Relaxed point defects in Sr2TeCl2 (P-3m1)

Each is one defect in a periodic cell, named by the atoms that it adds and removes. Nearby atoms may have rearranged, and its site needn't be the most stable one. Unless it was free, the lattice is the bulk crystal's, which may come from another functional.

S in place of one Cl atom (Cl19SSr20Te10, charge +1), loosely relaxed in r2SCAN+rVV10:
50
Lattice="7.1676 -4.1382 7.9956 9.5568 0 -7.9956 4.7784 8.2764 7.9956" pbc="T T T"
Cl 10.252 2.286 -3.614
Cl 12.071 -1.19 -3.218
Sr 7.225 1.111 -2.118
Sr 14.389 -2.745 -2.026
Sr 11.998 1.305 -1.674
S 8.485 3.378 -0.99
Te 9.603 -0.175 -0.06
Te 12.133 4.156 -0.065
Te 4.795 -0.03 -0.012
Te 14.395 -0.04 -0.036
Sr 16.695 -1.387 1.705
Sr 9.561 2.767 1.704
Sr 12.046 6.839 1.844
Sr 7.202 -1.413 1.863
Sr 12.022 -1.391 1.905
Sr 14.414 2.697 1.912
Sr 4.718 2.634 1.95
Cl 14.388 -2.818 2.918
Cl 16.836 1.331 2.932
Cl 7.197 1.371 2.859
Cl 11.931 1.397 2.867
Cl 9.598 5.5 2.852
Cl 9.633 -2.637 3.022
Cl 14.445 5.426 2.951
Cl 7.207 -1.408 4.943
Cl 4.649 2.57 4.866
Cl 9.51 2.749 4.882
Cl 12.012 6.695 4.881
Cl 12.095 -1.377 5.007
Cl 14.416 2.626 4.975
Cl 7.269 6.911 4.974
Sr 11.875 1.428 5.881
Sr 16.999 1.473 5.892
Sr 9.637 -2.749 6.039
Sr 7.18 1.324 5.952
Sr 4.906 5.431 5.972
Sr 9.61 5.445 6
Sr 14.463 5.441 5.973
Te 7.233 4.016 7.894
Te 12.018 4.126 7.921
Te 16.837 4.131 7.9
Te 9.593 -0.065 7.969
Te 4.906 8.236 7.976
Te 13.903 0.305 8.23
Sr 9.68 2.701 9.835
Sr 7.219 6.692 9.773
Sr 14.466 2.965 9.987
Cl 12.082 1.314 10.899
Cl 9.604 5.455 10.896
Cl 9.805 2.795 12.892

S in place of one Cl atom (Cl19SSr20Te10, charge +3), relaxed in r2SCAN+rVV10:
50
Lattice="7.1676 -4.1382 7.9956 9.5568 0 -7.9956 4.7784 8.2764 7.9956" pbc="T T T"
Cl 11.557 1.394 -4.816
Cl 11.887 -1.509 -3.072
Sr 14.398 -2.725 -2.045
Sr 11.912 1.148 -1.885
Sr 7.037 1.19 -1.851
S 9.592 3.49 -1.168
Te 7.433 4.151 -0.122
Te 11.741 4.211 -0.132
Te 9.518 -0.076 0.012
Te 4.693 -0.04 0.042
Te 14.303 -0.02 -0.047
Sr 16.735 -1.432 1.566
Sr 7.125 -1.426 1.928
Sr 12.018 -1.363 1.99
Sr 14.485 2.609 1.971
Sr 11.91 7.089 1.984
Sr 4.489 2.548 2.095
Sr 9.498 2.592 2.06
Cl 9.596 5.426 2.832
Cl 14.139 5.405 2.826
Cl 11.981 1.42 2.937
Cl 9.598 -2.688 2.979
Cl 16.831 1.149 3.012
Cl 7.032 1.395 2.973
Cl 14.612 -2.599 3.18
Cl 14.324 2.787 4.946
Cl 7.307 6.915 4.906
Cl 7.198 -1.377 4.962
Cl 12.023 -1.366 5.027
Cl 9.507 2.729 4.995
Cl 11.861 6.856 4.968
Cl 4.615 2.701 5.061
Sr 16.896 2.008 5.779
Sr 4.98 5.512 5.828
Sr 11.901 1.421 5.943
Sr 9.58 -2.768 6.011
Sr 7.128 1.355 6.024
Sr 14.261 5.532 6.036
Sr 9.548 5.458 6.096
Te 9.654 -0.035 7.923
Te 4.741 8.158 7.878
Te 7.095 4.076 7.966
Te 11.998 4.086 7.953
Te 16.789 4.276 7.991
Sr 9.641 2.71 9.806
Sr 14.454 2.894 9.915
Sr 7.043 6.829 9.896
Cl 12.194 1.202 10.757
Cl 9.493 5.499 10.891
Cl 9.854 2.808 12.782

S in place of one Cl atom (Cl19SSr20Te10, atomic moments summing to 0.6 μB), loosely relaxed in r2SCAN+rVV10:
50
Lattice="7.1676 -4.1382 7.9956 9.5568 0 -7.9956 4.7784 8.2764 7.9956" pbc="T T T"
Te 9.552 0.02 -7.938
Cl 11.961 -1.344 -2.974
S 9.337 2.872 -2.779
Sr 7.102 1.227 -2.007
Sr 14.363 -2.713 -1.905
Sr 11.811 1.452 -1.908
Te 7.285 4.063 -0.158
Te 4.751 -0.03 0.019
Te 9.517 -0.049 0.02
Te 14.311 0.023 0.034
Te 11.99 4.172 0.019
Sr 7.159 -1.377 1.933
Sr 11.922 -1.381 1.914
Sr 4.721 2.694 1.948
Sr 9.596 2.72 1.901
Sr 14.347 2.773 1.926
Sr 11.943 6.859 1.905
Sr 16.625 -1.317 2.084
Cl 9.539 -2.773 2.996
Cl 14.25 -2.839 2.961
Cl 2.299 1.429 3.042
Cl 7.157 1.417 2.975
Cl 11.957 1.371 2.985
Cl 16.795 1.498 2.957
Cl 9.514 5.473 2.954
Cl 14.362 5.528 2.993
Cl 7.183 -1.351 5.002
Cl 11.913 -1.4 4.999
Cl 4.752 2.75 5.018
Cl 9.552 2.73 4.998
Cl 14.342 2.75 4.993
Cl 19.271 2.801 4.961
Cl 11.929 6.775 4.966
Cl 7.193 6.909 5.002
Sr 11.941 1.359 6.026
Sr 16.852 1.486 5.971
Sr 9.534 -2.756 6.108
Sr 7.149 1.38 6.102
Sr 4.836 5.513 6.091
Sr 9.544 5.481 6.07
Sr 14.365 5.507 6.055
Te 9.568 0.001 8.019
Te 11.98 4.115 7.977
Te 16.747 4.146 7.978
Te 7.191 4.152 8.016
Sr 9.642 2.77 9.901
Sr 14.384 2.804 9.898
Sr 7.16 6.922 9.949
Cl 12.072 1.319 10.906
Cl 9.552 5.535 10.991

S in place of one Cl atom (Cl19SSr20Te10, charge +2, atomic moments summing to 0.6 μB), relaxed in r2SCAN+rVV10:
50
Lattice="7.1676 -4.1382 7.9956 9.5568 0 -7.9956 4.7784 8.2764 7.9956" pbc="T T T"
Cl 11.627 1.452 -4.858
Cl 11.92 -1.431 -3.053
Sr 14.366 -2.734 -2.032
Sr 7.092 1.248 -1.86
Sr 11.919 1.256 -1.887
S 9.562 3.461 -0.811
Te 14.306 -0.004 -0.06
Te 12.024 4.197 -0.103
Te 9.545 -0.129 -0.007
Te 4.714 -0.03 0.015
Sr 16.742 -1.412 1.557
Sr 7.137 -1.442 1.901
Sr 14.439 2.665 1.947
Sr 12.017 -1.395 1.956
Sr 4.599 2.622 2.012
Sr 9.501 2.608 1.999
Sr 11.957 7.015 1.951
Cl 9.601 5.435 2.822
Cl 11.965 1.391 2.923
Cl 14.25 5.466 2.909
Cl 9.581 -2.738 2.951
Cl 16.792 1.144 3.016
Cl 7.078 1.347 2.954
Cl 14.62 -2.621 3.142
Cl 14.329 2.772 4.939
Cl 7.276 6.888 4.903
Cl 7.188 -1.396 4.957
Cl 12.002 -1.406 4.972
Cl 4.695 2.695 4.993
Cl 9.504 2.748 4.974
Cl 11.883 6.876 4.963
Sr 11.897 1.407 5.925
Sr 16.843 1.823 5.866
Sr 4.914 5.517 5.864
Sr 9.58 -2.781 5.989
Sr 7.142 1.356 6.012
Sr 14.294 5.516 6.021
Sr 9.555 5.474 6.062
Te 9.637 -0.022 7.901
Te 14.276 -0.006 7.919
Te 11.967 4.089 7.939
Te 7.113 4.099 7.966
Te 16.784 4.222 7.99
Sr 9.592 2.723 9.82
Sr 14.401 2.819 9.891
Sr 7.088 6.88 9.896
Cl 12.05 1.29 10.836
Cl 9.503 5.507 10.896
Cl 9.739 2.814 12.83
Te 11.938 4.058 15.874
